Relaxed point defects in HfZrO4 (P21)

Each is one defect in a periodic cell, named by the atoms that it adds and removes. Nearby atoms may have rearranged, and its site needn't be the most stable one. Unless it was free, the lattice is the bulk crystal's, which may come from another functional.

One Hf vacancy (Hf15O64Zr16, charge -4), loosely relaxed in r2SCAN:
95
Lattice="-0.0045 0 10.5335 10.1007 0 5.266 -0.0022 10.1568 5.2668" pbc="T T T"
O 2.259 0.853 1.987
Zr 1.187 2.498 2.387
Zr 3.832 0.026 2.754
O 2.887 3.262 3.355
O 5.224 1.278 3.848
O 0.243 1.282 3.887
O 0.213 6.339 3.888
O 0.182 3.823 4.076
O 2.893 0.717 4.612
O 7.853 0.751 4.572
O 2.9 5.727 4.585
Hf 3.867 2.537 5.088
Hf 1.171 0.023 5.41
Hf 1.19 5.072 5.452
O 2.183 3.234 5.946
O 7.257 3.269 5.958
O 2.215 7.97 6.005
O 4.84 1.284 6.478
O 4.854 6.332 6.464
O 9.712 1.408 6.636
O 4.87 3.807 6.678
O 7.154 0.65 7.204
O 2.118 0.681 7.189
O 7.202 5.772 7.202
O 2.094 5.635 7.265
Zr 1.162 7.661 7.65
Zr 6.245 2.533 7.725
Zr 6.214 7.636 7.736
Zr 1.176 2.534 7.761
Zr 8.977 0.028 7.993
Zr 3.856 5.077 8.081
Zr 8.932 5.101 8.084
Zr 3.82 0.032 8.152
O 2.907 3.255 8.593
O 7.946 3.253 8.601
O 7.869 8.334 8.629
O 2.869 8.354 8.618
O 0.003 1.413 8.994
O 5.346 1.283 9.137
O 0.17 6.39 9.144
O 5.23 6.359 9.13
O 5.236 3.819 9.349
O 0.189 8.924 9.297
O 5.233 8.891 9.324
O 0.214 3.864 9.35
O 2.966 0.818 9.75
O 7.945 0.729 9.823
O 2.852 5.846 9.843
O 7.905 5.82 9.835
Hf 3.828 2.479 10.352
Hf 8.952 2.534 10.356
Hf 3.861 7.648 10.359
Hf 8.995 7.693 10.362
Hf 6.249 0.015 10.68
Hf 1.158 5.143 10.723
Hf 6.233 5.08 10.706
Hf 6.199 10.147 10.709
O 7.273 3.281 11.222
O 2.236 3.379 11.235
O 2.168 8.35 11.227
O 7.223 8.339 11.213
O 4.91 1.283 11.715
O 9.918 1.281 11.691
O 4.848 6.348 11.715
O 9.888 6.311 11.723
O 4.84 8.882 11.913
O 4.919 3.818 11.982
O 9.911 3.794 11.953
O 9.794 8.798 11.971
O 7.227 0.714 12.441
O 2.147 5.819 12.481
O 7.209 5.791 12.461
Zr 6.252 2.54 13.011
Zr 6.221 7.647 12.979
Zr 1.141 7.704 13.033
Zr 3.845 5.067 13.322
Zr 8.929 5.098 13.341
Zr 8.956 0.005 13.356
O 7.913 3.313 13.887
O 2.919 8.281 13.862
O 7.901 8.311 13.896
O 5.242 6.337 14.378
O 0.118 8.851 14.455
O 5.245 3.805 14.622
O 5.255 8.904 14.584
O 7.905 5.826 15.12
Hf 8.974 2.5 15.637
Hf 3.863 7.595 15.614
Hf 8.925 7.664 15.602
Hf 6.234 5.064 15.97
O 7.233 8.346 16.502
O 9.882 6.413 17.03
O 9.878 8.929 17.128
O 9.939 3.892 17.183
O 4.849 8.89 17.18

One Hf vacancy (Hf15O64Zr16, charge -3, atomic moments summing to 0.8 μB), loosely relaxed in r2SCAN:
95
Lattice="-0.0045 0 10.5335 10.1007 0 5.266 -0.0022 10.1568 5.2668" pbc="T T T"
O 2.253 0.848 1.964
Zr 1.17 2.495 2.402
Zr 3.825 0.031 2.758
O 2.889 3.257 3.342
O 5.224 1.272 3.843
O 0.218 1.283 3.893
O 0.215 6.346 3.891
O 0.179 3.825 4.074
O 2.873 0.725 4.612
O 7.87 0.759 4.575
O 2.904 5.714 4.582
Hf 3.864 2.541 5.073
Hf 1.159 0.027 5.416
Hf 1.184 5.085 5.449
O 2.184 3.233 5.951
O 7.246 3.259 5.971
O 2.196 7.924 5.982
O 4.834 1.263 6.446
O 4.847 6.325 6.465
O 9.697 1.412 6.645
O 4.868 3.791 6.68
O 7.122 0.65 7.217
O 7.201 5.778 7.199
O 2.118 0.68 7.253
O 2.083 5.608 7.277
Zr 1.157 7.662 7.65
Zr 6.253 2.523 7.714
Zr 6.219 7.635 7.738
Zr 1.16 2.575 7.752
Zr 8.965 0.029 7.995
Zr 3.851 5.061 8.07
Zr 8.931 5.107 8.084
O 2.912 3.207 8.632
O 7.932 3.269 8.602
O 2.865 8.348 8.608
O 7.871 8.348 8.631
O 0.041 1.419 9.014
O 5.193 1.248 9.132
O 5.225 6.348 9.119
O 0.174 6.401 9.154
O 0.217 3.876 9.341
O 0.183 8.938 9.309
O 5.226 8.884 9.323
O 5.254 3.815 9.352
O 7.879 0.769 9.807
O 2.856 5.825 9.843
O 7.908 5.838 9.831
O 3.172 0.713 9.854
Hf 3.855 7.627 10.341
Hf 8.937 2.545 10.356
Hf 3.887 2.609 10.422
Hf 9.005 7.706 10.362
Hf 6.228 0.002 10.691
Hf 6.251 5.101 10.705
Hf 1.147 5.15 10.725
Hf 6.219 10.143 10.681
O 7.263 3.294 11.229
O 2.221 3.363 11.227
O 7.234 8.345 11.217
O 2.188 8.374 11.236
O 4.92 1.308 11.723
O 9.917 1.29 11.697
O 9.881 6.322 11.731
O 4.853 6.351 11.713
O 9.897 3.808 11.939
O 4.859 8.865 11.895
O 4.898 3.822 11.963
O 9.805 8.814 11.973
O 7.229 0.709 12.446
O 2.146 5.822 12.472
O 7.206 5.784 12.465
Zr 6.264 2.539 13.016
Zr 6.241 7.634 12.988
Zr 1.132 7.703 13.033
Zr 3.841 5.079 13.328
Zr 8.931 5.108 13.345
Zr 3.853 10.109 13.258
Zr 8.967 0.018 13.361
O 2.925 8.281 13.85
O 7.926 3.307 13.893
O 7.915 8.311 13.896
O 5.242 6.334 14.384
O 0.131 8.862 14.455
O 5.25 3.805 14.61
O 5.271 8.889 14.56
O 7.902 5.827 15.121
Hf 8.98 2.509 15.639
Hf 3.87 7.589 15.612
Hf 8.923 7.666 15.608
Hf 6.229 5.065 15.97
O 7.225 8.353 16.501
O 9.879 6.418 17.035
O 9.88 8.933 17.132
O 9.939 3.893 17.18
O 4.834 8.894 17.175

One Zr vacancy (Hf16O64Zr15, charge -4), loosely relaxed in r2SCAN:
95
Lattice="-0.0045 0 10.5335 10.1007 0 5.266 -0.0022 10.1568 5.2668" pbc="T T T"
O 2.131 0.29 1.936
O 3.003 3.283 3.395
O 0.205 6.407 3.843
O 5.25 1.283 3.884
O 0.129 1.242 4.005
O 0.024 3.95 4.197
O 7.867 0.733 4.54
O 2.887 0.698 4.599
O 2.861 5.797 4.572
Hf 3.848 2.554 5.034
Hf 1.135 0.078 5.404
Hf 1.163 5.078 5.419
Hf 6.217 0.016 5.453
O 2.132 8.19 5.874
O 7.208 3.228 5.956
O 2.173 3.258 5.963
O 9.8 1.195 6.423
O 4.837 1.266 6.489
O 4.858 6.344 6.451
O 4.858 3.819 6.658
O 2.127 0.698 7.203
O 7.194 0.694 7.2
O 2.141 5.75 7.209
O 7.216 5.768 7.198
Zr 6.221 2.534 7.725
Zr 1.206 7.648 7.71
Zr 6.244 7.612 7.73
Zr 1.189 2.574 7.758
Zr 8.992 5.032 8.045
Zr 3.851 0.032 8.072
Zr 9.005 0.101 8.066
Zr 3.857 5.088 8.069
Zr 3.832 10.154 8.077
O 2.949 3.215 8.562
O 7.91 3.236 8.597
O 2.948 8.239 8.583
O 7.946 8.341 8.585
O 5.22 1.265 9.137
O 5.234 6.344 9.1
O 0.165 6.373 9.109
O 0.179 1.312 9.161
O 0.267 3.829 9.302
O 5.248 3.821 9.348
O 0.224 8.889 9.304
O 5.252 8.884 9.345
O 7.836 0.749 9.82
O 2.841 5.848 9.809
O 7.881 5.874 9.82
O 2.822 0.771 9.852
Hf 8.966 2.542 10.337
Hf 8.929 7.628 10.347
Hf 3.86 2.564 10.4
Hf 3.864 7.605 10.367
Hf 6.201 0.006 10.702
Hf 6.251 5.078 10.7
Hf 1.14 0.029 10.77
Hf 1.185 5.048 10.772
O 2.345 3.478 11.174
O 2.191 8.389 11.204
O 7.241 8.355 11.217
O 7.29 3.293 11.252
O 9.896 6.343 11.713
O 4.902 6.355 11.677
O 4.833 1.273 11.753
O 9.872 1.321 11.812
O 9.889 8.855 11.929
O 4.95 3.811 11.954
O 9.944 3.826 11.988
O 4.86 8.889 11.956
O 7.188 0.694 12.451
O 7.234 5.794 12.464
O 2.174 5.903 12.451
Zr 6.261 2.556 13.031
Zr 6.234 7.62 13.003
Zr 1.159 7.696 12.97
Zr 3.776 4.967 13.323
Zr 8.947 5.089 13.332
Zr 8.913 0.062 13.359
O 7.989 3.244 13.89
O 7.942 8.341 13.865
O 2.888 8.356 13.864
O 5.211 6.34 14.368
O 5.345 3.812 14.599
O 0.173 8.939 14.584
O 5.237 8.892 14.597
O 7.899 5.83 15.105
Hf 3.864 7.588 15.598
Hf 8.936 7.64 15.6
Hf 8.988 2.577 15.695
Hf 6.233 5.068 15.973
O 7.236 8.342 16.481
O 9.757 3.938 17.038
O 9.919 6.441 17.012
O 4.85 8.869 17.196
O 9.89 8.959 17.163

One Zr vacancy (Hf16O64Zr15, charge -3, atomic moments summing to 0.9 μB), loosely relaxed in r2SCAN:
95
Lattice="-0.0045 0 10.5335 10.1007 0 5.266 -0.0022 10.1568 5.2668" pbc="T T T"
O 2.104 0.232 1.944
O 2.958 3.307 3.394
O 0.206 6.407 3.846
O 5.253 1.282 3.882
O 0.127 1.237 3.998
O 0.029 3.944 4.197
O 7.874 0.736 4.547
O 2.883 0.709 4.574
O 2.851 5.815 4.569
Hf 3.868 2.554 5.047
Hf 1.136 0.077 5.402
Hf 1.156 5.081 5.418
Hf 6.223 0.012 5.457
O 2.161 8.245 5.89
O 7.205 3.229 5.953
O 2.193 3.271 5.96
O 9.815 1.197 6.418
O 4.832 1.265 6.481
O 4.864 6.34 6.451
O 4.855 3.815 6.666
O 2.133 0.708 7.195
O 7.194 0.695 7.2
O 2.146 5.771 7.201
O 7.221 5.767 7.197
Zr 6.224 2.535 7.728
Zr 1.194 7.649 7.727
Zr 6.254 7.602 7.733
Zr 1.177 2.572 7.753
Zr 3.845 0.026 8.069
Zr 9.001 0.094 8.069
Zr 8.995 5.028 8.051
Zr 3.853 5.094 8.071
Zr 3.866 10.139 8.092
O 2.926 3.228 8.584
O 7.911 3.236 8.597
O 2.948 8.237 8.586
O 7.947 8.344 8.588
O 0.175 1.31 9.15
O 5.213 1.264 9.136
O 5.234 6.345 9.106
O 0.171 6.369 9.118
O 0.262 3.826 9.304
O 5.247 3.818 9.348
O 0.224 8.885 9.306
O 5.248 8.887 9.342
O 7.837 0.746 9.817
O 2.84 5.843 9.814
O 7.881 5.87 9.82
O 2.818 0.768 9.858
Hf 8.964 2.542 10.334
Hf 8.925 7.625 10.347
Hf 3.877 2.556 10.394
Hf 3.862 7.6 10.371
Hf 1.116 0.031 10.73
Hf 6.207 0.004 10.702
Hf 6.252 5.076 10.698
Hf 1.171 5.057 10.764
O 2.337 3.458 11.184
O 2.195 8.395 11.208
O 7.238 8.353 11.216
O 7.28 3.287 11.25
O 4.896 6.35 11.689
O 9.902 6.35 11.717
O 4.821 1.264 11.761
O 9.873 1.319 11.805
O 9.89 8.855 11.918
O 4.933 3.806 11.959
O 9.943 3.825 11.985
O 4.862 8.888 11.956
O 2.178 5.899 12.443
O 7.184 0.698 12.452
O 7.233 5.793 12.462
Zr 6.265 2.56 13.027
Zr 6.245 7.623 12.998
Zr 1.161 7.692 12.969
Zr 8.908 0.057 13.349
Zr 3.795 5.013 13.31
Zr 8.945 5.091 13.332
O 7.982 3.25 13.891
O 7.95 8.338 13.865
O 2.889 8.35 13.874
O 5.214 6.343 14.371
O 5.322 3.812 14.601
O 0.176 8.934 14.579
O 5.247 8.891 14.595
O 7.899 5.83 15.104
Hf 3.901 7.593 15.6
Hf 8.932 7.639 15.605
Hf 8.981 2.581 15.69
Hf 6.24 5.061 15.979
O 7.236 8.345 16.484
O 9.758 3.933 17.037
O 9.923 6.436 17.011
O 4.854 8.863 17.195
O 9.892 8.955 17.164

One interstitial O atom (Hf16O65Zr16, charge -3, atomic moments summing to 0.8 μB), loosely relaxed in r2SCAN:
97
Lattice="-0.0045 0 10.5335 10.1007 0 5.266 -0.0022 10.1568 5.2668" pbc="T T T"
O 2.139 0.614 1.965
Zr 1.171 2.599 2.448
O 3.02 2.987 3.306
O 5.262 1.229 3.879
O 0.151 1.311 3.863
O 0.214 6.41 3.889
O 0.084 3.801 4.17
O 2.805 5.837 4.547
O 2.86 0.72 4.593
O 7.892 0.703 4.582
Hf 3.887 2.519 5.09
Hf 1.138 0.1 5.428
Hf 1.139 5.103 5.416
O 7.172 3.222 5.914
O 2.189 3.295 5.925
O 2.197 8.339 5.978
O 4.857 6.34 6.438
O 4.849 1.237 6.464
O 9.907 1.264 6.468
O 4.853 3.801 6.634
O 7.207 0.701 7.198
O 2.141 0.787 7.208
O 2.134 5.782 7.17
O 7.227 5.756 7.177
Zr 6.236 2.547 7.707
Zr 1.178 7.632 7.745
Zr 1.176 2.597 7.754
Zr 6.221 7.586 7.761
Zr 3.856 5.071 8.032
Zr 3.847 0.005 8.057
Zr 8.916 0.008 8.057
Zr 9.014 5.089 8.057
Zr 3.85 10.123 8.12
O 2.942 3.201 8.555
O 7.909 3.243 8.614
O 7.929 8.338 8.608
O 2.884 8.255 8.65
O 5.242 1.25 9.127
O 0.172 1.3 9.134
O 5.212 6.308 9.082
O 0.169 6.404 9.137
O 0.23 3.849 9.347
O 5.272 3.792 9.286
O 0.184 8.937 9.332
O 5.223 8.84 9.381
O 2.878 0.708 9.842
O 7.889 0.712 9.845
O 2.85 5.687 9.769
O 7.911 5.852 9.805
Hf 3.904 2.515 10.333
Hf 8.874 2.532 10.383
Hf 8.942 7.643 10.354
Hf 3.732 7.482 10.497
Hf 1.195 0.017 10.722
Hf 6.259 5.063 10.653
Hf 6.202 10.101 10.709
Hf 1.271 4.995 10.9
O 2.133 3.036 11.102
O 7.214 3.255 11.243
O 2.181 8.617 11.201
O 7.277 8.361 11.251
O 5.052 6.349 11.632
O 4.847 1.253 11.743
O 9.89 6.37 11.738
O 9.868 1.321 11.766
O 4.818 3.793 11.864
O 9.92 8.894 11.938
O 9.906 3.837 11.967
O 4.863 8.846 11.998
O 2.642 6.497 12.088
O 7.194 0.717 12.463
O 7.263 5.737 12.456
O 1.54 4.648 12.909
Zr 1.197 7.706 12.935
Zr 6.171 2.572 13.009
Zr 6.224 7.551 13.009
Zr 3.641 4.996 13.247
Zr 8.896 0.032 13.351
Zr 8.957 5.104 13.366
O 7.939 3.24 13.869
O 7.946 8.315 13.879
O 2.839 8.432 13.944
O 5.186 6.33 14.367
O 5.245 3.799 14.565
O 0.168 8.944 14.611
O 5.244 8.873 14.622
O 7.882 5.837 15.106
Hf 8.91 2.546 15.611
Hf 3.861 7.601 15.596
Hf 8.937 7.629 15.628
Hf 6.199 5.071 15.937
Hf 6.208 10.131 15.991
O 7.242 8.345 16.506
O 9.945 6.375 17.026
O 9.698 3.758 17.099
O 4.859 8.867 17.232
O 9.875 8.939 17.179

One interstitial Hf atom (Hf17O64Zr16, charge +4), loosely relaxed in r2SCAN:
97
Lattice="-0.0045 0 10.5335 10.1007 0 5.266 -0.0022 10.1568 5.2668" pbc="T T T"
Zr 1.12 2.518 2.451
Zr 3.854 0.011 2.641
O 2.775 3.026 3.477
O 0.138 1.235 3.801
O 5.085 1.251 3.826
O 0.182 6.334 3.863
O 0.117 3.785 4.08
O 2.724 0.491 4.339
O 2.648 6.042 4.75
O 4.981 3.656 4.788
Hf 3.573 2.095 5.257
Hf 1.02 5.106 5.517
O 2.26 3.456 6
O 2.245 8.467 5.991
O 7.415 3.281 6.173
O 9.926 1.251 6.435
O 4.838 6.312 6.405
O 4.978 1.245 6.458
O 2.382 0.952 6.82
O 7.319 0.684 7.046
O 7.311 5.939 7.181
O 5.249 3.899 7.28
O 2.065 5.765 7.267
Zr 1.166 2.543 7.688
Zr 1.19 7.588 7.711
Zr 6.213 7.636 7.703
Zr 6.42 2.367 7.843
Zr 3.828 5.035 8.061
Zr 8.939 5.127 8.081
O 2.905 8.311 8.509
O 2.814 3.18 8.626
O 7.912 8.403 8.61
O 7.663 3.598 8.936
O 5.128 6.372 8.977
O 0.147 1.249 9.057
O 5.097 1.286 9.091
O 0.119 6.335 9.125
O 5.284 8.941 9.203
O 0.114 3.774 9.316
O 0.153 8.838 9.297
O 2.675 0.557 9.51
O 7.744 0.953 9.601
O 7.926 5.983 9.767
O 2.724 5.891 9.903
O 4.792 3.923 9.981
Hf 3.929 7.774 10.212
Hf 3.582 2.111 10.317
Hf 8.924 7.673 10.331
Hf 8.923 2.513 10.382
Hf 6.24 0.028 10.638
Hf 6.539 4.935 10.629
Hf 0.9 5.087 10.608
Hf 6.264 10.139 10.628
Hf 1.102 10.03 10.665
O 2.264 3.447 11.207
O 2.24 8.357 11.244
O 7.283 8.415 11.233
O 7.287 3.24 11.396
Hf 3.703 4.922 11.393
O 5.022 6.408 11.436
O 9.926 1.223 11.672
O 4.919 1.332 11.674
O 9.832 6.376 11.75
O 4.876 8.864 11.812
O 9.944 8.884 11.89
O 9.866 3.787 11.96
O 2.356 0.996 12.058
O 7.259 0.735 12.339
O 7.226 5.806 12.381
O 4.974 3.999 12.629
O 2.323 5.678 12.622
Zr 6.209 7.564 12.948
Zr 1.257 7.571 13.035
Zr 6.286 2.422 13.127
Zr 3.906 10.091 13.19
Zr 8.916 10.072 13.277
Zr 8.834 5.102 13.353
O 2.954 8.295 13.819
O 7.909 8.302 13.86
O 7.775 3.397 14.045
Zr 3.788 4.81 14.255
O 5.209 6.293 14.406
O 0.211 8.861 14.532
O 5.284 8.914 14.496
O 7.792 0.87 14.929
O 7.886 5.819 15.139
Hf 8.893 2.493 15.609
Hf 8.862 7.598 15.633
Hf 3.92 7.693 15.622
Hf 1.097 10.09 15.916
Hf 6.316 4.988 16.187
O 7.276 8.466 16.474
O 9.944 6.358 17.021
O 4.877 8.916 17.099
O 9.942 3.815 17.209
O 9.96 8.845 17.193
Zr 8.914 10.118 18.52

One interstitial Hf atom (Hf17O64Zr16, charge +3, atomic moments summing to 0.9 μB), loosely relaxed in r2SCAN:
97
Lattice="-0.0045 0 10.5335 10.1007 0 5.266 -0.0022 10.1568 5.2668" pbc="T T T"
Zr 1.132 2.534 2.453
Zr 3.855 0.013 2.652
O 2.801 3.056 3.45
O 0.15 1.245 3.802
O 5.105 1.211 3.828
O 0.147 6.339 3.863
O 0.133 3.791 4.076
O 2.733 0.551 4.354
O 5.083 3.622 4.632
O 2.653 6.043 4.706
Hf 3.622 2.164 5.236
Hf 1.058 5.113 5.498
O 2.268 3.453 6.007
O 2.23 8.456 5.992
O 7.408 3.29 6.163
O 4.974 1.237 6.445
O 9.926 1.255 6.448
O 4.817 6.308 6.402
O 2.378 0.953 6.846
O 7.304 0.692 7.069
O 5.178 3.865 7.191
O 7.253 5.898 7.201
O 2.075 5.78 7.264
Zr 1.172 2.551 7.699
Zr 1.183 7.597 7.719
Zr 6.195 7.622 7.706
Zr 6.393 2.388 7.817
Zr 3.815 5.033 8.061
Zr 8.897 5.128 8.093
O 2.883 8.347 8.53
O 2.827 3.169 8.633
O 7.905 8.384 8.612
O 7.663 3.559 8.936
O 5.079 6.39 8.961
O 0.155 1.255 9.072
O 5.104 1.282 9.086
O 0.124 6.357 9.144
O 5.279 8.924 9.215
O 0.156 3.794 9.343
O 0.149 8.859 9.305
O 2.684 0.543 9.533
O 7.774 0.915 9.642
O 7.895 5.952 9.804
O 2.717 5.902 9.9
O 4.816 3.921 9.955
Hf 3.922 7.757 10.222
Hf 3.595 2.107 10.32
Hf 8.908 7.653 10.34
Hf 8.958 2.504 10.379
Hf 6.264 10.134 10.631
Hf 6.238 0.023 10.651
Hf 6.541 4.858 10.71
Hf 0.902 5.141 10.67
Hf 1.121 10.05 10.672
O 2.272 3.431 11.216
O 2.234 8.379 11.241
O 7.279 8.416 11.238
O 7.361 3.192 11.421
Hf 3.702 4.913 11.416
O 5.022 6.409 11.445
O 9.933 1.229 11.687
O 4.919 1.324 11.681
O 9.852 6.376 11.75
O 4.873 8.861 11.82
O 9.934 8.886 11.901
O 9.899 3.798 11.962
O 2.349 0.984 12.076
O 7.243 0.695 12.374
O 7.251 5.811 12.414
O 5.144 3.97 12.518
O 2.131 5.713 12.496
Zr 1.226 7.571 13.022
Zr 6.207 7.562 12.952
Zr 6.297 2.429 13.172
Zr 3.893 10.087 13.183
Zr 8.914 10.086 13.288
Zr 8.872 5.098 13.366
O 2.939 8.288 13.806
O 7.902 8.315 13.857
O 7.844 3.377 14.034
Zr 3.815 4.851 14.075
O 5.245 6.31 14.429
O 5.271 8.914 14.504
O 0.189 8.863 14.553
O 7.807 0.868 14.961
O 7.886 5.817 15.14
Hf 8.917 2.516 15.62
Hf 8.848 7.615 15.625
Hf 3.902 7.677 15.617
Hf 1.087 10.09 15.925
Hf 6.276 4.995 16.142
O 7.253 8.443 16.476
O 9.839 6.38 17.033
O 4.861 8.907 17.108
O 9.931 3.82 17.224
O 9.953 8.863 17.195
Zr 8.909 10.118 18.539

One interstitial Zr atom (Hf16O64Zr17, charge +4), loosely relaxed in r2SCAN:
97
Lattice="-0.0045 0 10.5335 10.1007 0 5.266 -0.0022 10.1568 5.2668" pbc="T T T"
Zr 1.12 2.518 2.448
Zr 3.855 0.014 2.636
O 2.78 3.018 3.467
O 0.136 1.233 3.799
O 5.078 1.253 3.83
O 0.177 6.337 3.866
O 0.116 3.784 4.079
O 2.721 0.482 4.336
O 2.644 6.041 4.747
O 4.977 3.65 4.822
Hf 3.568 2.084 5.26
Hf 1.017 5.104 5.518
O 2.257 3.453 5.993
O 2.242 8.462 5.986
O 7.423 3.287 6.184
O 9.927 1.251 6.429
O 4.84 6.309 6.396
O 4.978 1.246 6.463
O 2.384 0.953 6.815
O 7.328 0.696 7.031
O 7.312 5.942 7.182
O 5.265 3.907 7.3
O 2.065 5.763 7.265
Zr 1.167 2.545 7.689
Zr 1.19 7.586 7.711
Zr 6.211 7.637 7.698
Zr 6.424 2.365 7.851
Zr 3.827 5.033 8.064
Zr 8.939 5.128 8.083
O 2.908 8.31 8.503
O 2.819 3.178 8.621
O 7.909 8.411 8.611
O 7.659 3.605 8.948
O 5.121 6.377 8.967
O 0.141 1.25 9.057
O 5.097 1.279 9.091
O 0.118 6.336 9.125
O 5.284 8.943 9.199
O 0.116 3.775 9.318
O 0.152 8.839 9.294
O 2.672 0.56 9.505
O 7.737 0.962 9.59
O 7.923 5.991 9.765
O 2.723 5.892 9.903
O 4.801 3.913 9.987
Hf 3.929 7.773 10.208
Hf 3.584 2.113 10.316
Hf 8.919 7.675 10.333
Hf 8.927 2.51 10.382
Hf 6.238 0.026 10.631
Hf 6.551 4.922 10.628
Hf 0.9 5.089 10.609
Hf 6.261 10.142 10.629
Hf 1.101 10.026 10.662
O 2.249 3.434 11.199
O 2.236 8.352 11.241
O 7.287 8.429 11.234
O 7.301 3.234 11.407
Zr 3.711 4.923 11.432
O 5.046 6.417 11.422
O 9.931 1.224 11.671
O 4.922 1.332 11.674
O 9.833 6.378 11.749
O 4.873 8.865 11.809
O 9.947 8.886 11.889
O 9.868 3.787 11.962
O 2.355 0.99 12.057
O 7.267 0.725 12.325
O 7.234 5.81 12.378
O 2.285 5.677 12.632
O 5.005 3.989 12.657
Zr 6.21 7.562 12.943
Zr 1.248 7.575 13.033
Zr 6.312 2.4 13.137
Zr 3.904 10.088 13.189
Zr 8.913 10.073 13.272
Zr 8.835 5.102 13.355
O 2.948 8.295 13.816
O 7.907 8.31 13.858
O 7.772 3.412 14.058
Zr 3.796 4.789 14.289
O 5.195 6.293 14.389
O 0.206 8.864 14.532
O 5.282 8.911 14.491
O 7.768 0.897 14.905
O 7.88 5.828 15.137
Hf 8.895 2.498 15.61
Hf 8.859 7.599 15.631
Hf 3.919 7.692 15.619
Hf 1.099 10.091 15.913
Hf 6.325 4.984 16.194
O 7.271 8.463 16.469
O 9.936 6.36 17.02
O 4.874 8.917 17.095
O 9.94 3.817 17.212
O 9.955 8.847 17.189
Zr 8.917 10.117 18.519

One interstitial Zr atom (Hf16O64Zr17, charge +3, atomic moments summing to 0.8 μB), loosely relaxed in r2SCAN:
97
Lattice="-0.0045 0 10.5335 10.1007 0 5.266 -0.0022 10.1568 5.2668" pbc="T T T"
Zr 1.13 2.533 2.445
Zr 3.856 0.019 2.651
O 2.803 3.055 3.441
O 0.149 1.242 3.797
O 5.1 1.226 3.829
O 0.146 6.34 3.866
O 0.139 3.79 4.075
O 2.731 0.546 4.351
O 5.04 3.642 4.687
O 2.656 6.041 4.714
Hf 3.611 2.161 5.238
Hf 1.056 5.112 5.502
O 2.262 3.452 6.009
O 2.228 8.453 5.989
O 7.405 3.289 6.167
O 4.971 1.245 6.448
O 9.924 1.253 6.442
O 4.822 6.31 6.402
O 2.376 0.952 6.844
O 7.306 0.7 7.061
O 5.201 3.879 7.22
O 7.26 5.907 7.201
O 2.075 5.782 7.262
Zr 1.172 2.55 7.7
Zr 1.186 7.597 7.72
Zr 6.196 7.624 7.704
Zr 6.396 2.389 7.833
Zr 3.815 5.035 8.065
Zr 8.9 5.129 8.094
O 2.885 8.351 8.525
O 2.83 3.173 8.628
O 7.906 8.387 8.611
O 7.672 3.565 8.94
O 5.074 6.393 8.958
O 0.149 1.253 9.07
O 5.1 1.269 9.081
O 0.119 6.355 9.142
O 5.279 8.931 9.215
O 0.152 3.792 9.342
O 0.148 8.857 9.304
O 2.679 0.543 9.527
O 7.767 0.923 9.633
O 7.892 5.958 9.802
O 2.702 5.918 9.891
O 4.847 3.889 9.951
Hf 3.921 7.758 10.215
Hf 3.595 2.104 10.312
Hf 8.906 7.654 10.342
Hf 8.966 2.5 10.372
Hf 6.236 0.017 10.643
Hf 6.261 10.142 10.633
Hf 6.551 4.849 10.709
Hf 0.904 5.138 10.667
Hf 1.119 10.045 10.67
O 2.251 3.409 11.203
O 2.235 8.379 11.243
O 7.284 8.43 11.238
O 7.375 3.19 11.425
Zr 3.706 4.901 11.411
O 5.04 6.416 11.438
O 9.935 1.227 11.684
O 4.923 1.324 11.676
O 9.853 6.376 11.75
O 4.872 8.863 11.816
O 9.937 8.885 11.903
O 9.9 3.796 11.965
O 2.349 0.976 12.076
O 7.251 0.687 12.359
O 7.259 5.819 12.408
O 2.116 5.697 12.519
O 5.171 3.972 12.556
Zr 6.207 7.563 12.95
Zr 1.225 7.566 13.023
Zr 6.319 2.409 13.164
Zr 3.889 10.083 13.181
Zr 8.911 10.086 13.283
Zr 8.87 5.098 13.368
O 2.937 8.284 13.806
O 7.9 8.321 13.856
O 7.832 3.391 14.045
Zr 3.817 4.848 14.102
O 5.238 6.314 14.421
O 5.269 8.91 14.499
O 0.188 8.862 14.552
O 7.79 0.884 14.941
O 7.881 5.824 15.138
Hf 8.914 2.517 15.621
Hf 8.845 7.613 15.624
Hf 3.905 7.678 15.619
Hf 1.089 10.088 15.926
Hf 6.282 4.992 16.153
O 7.249 8.44 16.472
O 9.842 6.378 17.028
O 4.86 8.909 17.107
O 9.925 3.82 17.223
O 9.953 8.859 17.194
Zr 8.913 10.113 18.537
